Relaxed crystal structures

ScNiP (P63/mmc), relaxed in r2SCAN:
{"group": "P6_3/mmc", "cell": {"a": 3.767, "c": 7.188}, "sites": [["Sc", "2a", 0, 0, 0], ["Ni", "2c", "1/3", "2/3", 0.25], ["P", "2d", "1/3", "2/3", 0.75]]}
